Relaxed crystal structures

LuMg2B6 (P6/mmm), relaxed in r2SCAN:
{"group": "P6/mmm", "cell": {"a": 5.406, "c": 3.592}, "sites": [["Lu", "1a", 0, 0, 0], ["Mg", "2c", "1/3", "2/3", 0], ["B", "6k", 0.3364, 0, 0.5]]}

LuAl2B6 (P6/mmm), relaxed in r2SCAN:
{"group": "P6/mmm", "cell": {"a": 3.05, "c": 10.324}, "sites": [["Lu", "1a", 0, 0, 0], ["Al", "2e", 0, 0, 0.3373], ["B", "4h", "1/3", "2/3", 0.1878], ["B", "2d", "1/3", "2/3", 0.5]]}

LuAl2B6 (P6/mmm), relaxed in PBEsol:
{"group": "P6/mmm", "cell": {"a": 3.047, "c": 10.262}, "sites": [["Lu", "1a", 0, 0, 0], ["Al", "2e", 0, 0, 0.3368], ["B", "4h", "1/3", "2/3", 0.1861], ["B", "2d", "1/3", "2/3", 0.5]]}
